Relaxed crystal structures

AlPS4 (P222), relaxed in r2SCAN:
{"group": "P222", "cell": {"a": 5.667, "b": 5.663, "c": 10.244}, "sites": [["Al", "1a", 0, 0, 0], ["Al", "1g", 0, 0.5, 0.5], ["P", "1b", 0.5, 0, 0], ["P", "1d", 0, 0, 0.5], ["S", "4u", 0.2763, 0.2043, 0.1107], ["S", "4u", 0.2026, 0.2242, 0.6118]]}
